Computed properties of YPt2P2 (P4/nmm)

YPt2P2 was built from YIr2P2 (P4/nmm; itself a constructed crystal) by replacing Ir by Pt.

Method
r2SCAN: meta-GGA DFT (VASP), gave the structure
PBEsol: plane-wave DFT (Quantum ESPRESSO), relaxed for itself
SevenNet-l3i5: machine-learned potential, relaxed for itself

Computing times, on virtual CPUs of a shared Intel Xeon server
Method | k-points | One run
r2SCAN (VASP) | 8×8×3 | not given
r2SCAN (GPAW) | 8×8×3 | 2.9 min on 8 CPUs
PBEsol (Quantum ESPRESSO) | 8×8×3 | not given
SCAN (VASP) | 8×8×3 | not given
rMS-RPBEl (VASP) | 8×8×3 | not given
HSE06 (VASP) | 8×8×4 | not given
SevenNet-l3i5 | n/a | under 1 s on 1 CPU
One run is the wall time to compute the 10-atom cell from scratch, at fixed geometry with those k-points, plus any analysis of its bands, orbitals and charges, which differs between methods. HSE06 (VASP) takes its exact exchange from every second k-point along each axis.

A machine-learned potential finds that this structure, once disturbed, distorts and gains at least 23 meV per atom. The formation energy's elemental references include orthorhombic P. The density of states is a broadened average over interpolated bands, and can be 20% or more from the value at the Fermi level itself.

Structure
The crystal is tetragonal (P4/nmm). Its primitive cell in JSON:
{"lattice_angstrom": [[4.2859, 0.0, 0.0], [0.0, 4.2859, 0.0], [0.0, 0.0, 9.3162]], "species": ["P", "P", "P", "P", "Y", "Y", "Pt", "Pt", "Pt", "Pt"], "fractional": [[0.0, 0.0, 0.5], [0.5, 0.5, 0.5], [0.5, 0.0, 0.8684], [0.0, 0.5, 0.1316], [0.5, 0.0, 0.2543], [0.0, 0.5, 0.7457], [0.0, 0.0, 0.0], [0.5, 0.5, 0.0], [0.5, 0.0, 0.6168], [0.0, 0.5, 0.3832]]}

Properties
Method | Formation energy (eV/atom) | Volume per atom (Å³) | Density of states at E_F (states/eV per atom)
r2SCAN | −1.022 | 17.11 | 0.22
PBEsol | −1.006 | 16.72 | 0.24
SevenNet-l3i5 | −0.941 | 17.22 | n/a

It has no band gap in r2SCAN. It has none in HSE06 either.

Stability
At 0 K, SevenNet-l3i5 finds it unstable, with imaginary vibration at the zone centre (down to 59i cm⁻¹).